Relaxed crystal structures

ScRu4Ga3 (Pmmm), relaxed in r2SCAN:
{"group": "Pmmm", "cell": {"a": 3.098, "b": 4.26, "c": 8.579}, "sites": [["Sc", "1a", 0, 0, 0], ["Ru", "1f", 0.5, 0.5, 0], ["Ru", "1h", 0.5, 0.5, 0.5], ["Ru", "2s", 0.5, 0, 0.2656], ["Ga", "1c", 0, 0, 0.5], ["Ga", "2r", 0, 0.5, 0.2463]]}

ScRu4Ga3 (Im-3m), relaxed in r2SCAN:
{"group": "Im-3m", "cell": {"a": 6.085}, "sites": [["Sc", "2a", 0, 0, 0], ["Ga", "6b", 0, 0.5, 0.5], ["Ru", "8c", 0.25, 0.25, 0.25]]}

Sc5NbRu6 (Immm), relaxed in r2SCAN:
{"group": "Immm", "cell": {"a": 4.506, "b": 6.383, "c": 13.483}, "sites": [["Sc", "2a", 0, 0, 0], ["Sc", "4i", 0, 0, 0.3312], ["Sc", "4j", 0.5, 0, 0.166], ["Nb", "2d", 0.5, 0, 0.5], ["Ru", "4h", 0, 0.2399, 0.5], ["Ru", "8l", 0, 0.2555, 0.1624]]}

Ru3Rh5 (Pmm2), relaxed in r2SCAN:
{"group": "Pmm2", "cell": {"a": 2.704, "b": 4.294, "c": 9.402}, "sites": [["Ru", "1a", 0, 0, 0], ["Ru", "1b", 0, 0.5, 0.1613], ["Ru", "1c", 0.5, 0, 0.2432], ["Rh", "1a", 0, 0, 0.4937], ["Rh", "1b", 0, 0.5, 0.6609], ["Rh", "1c", 0.5, 0, 0.7489], ["Rh", "1d", 0.5, 0.5, 0.4081], ["Rh", "1d", 0.5, 0.5, 0.9152]]}

Zr3Ru4In (Im-3m), relaxed in r2SCAN:
{"group": "Im-3m", "cell": {"a": 6.47}, "sites": [["In", "2a", 0, 0, 0], ["Zr", "6b", 0, 0.5, 0.5], ["Ru", "8c", 0.25, 0.25, 0.25]]}
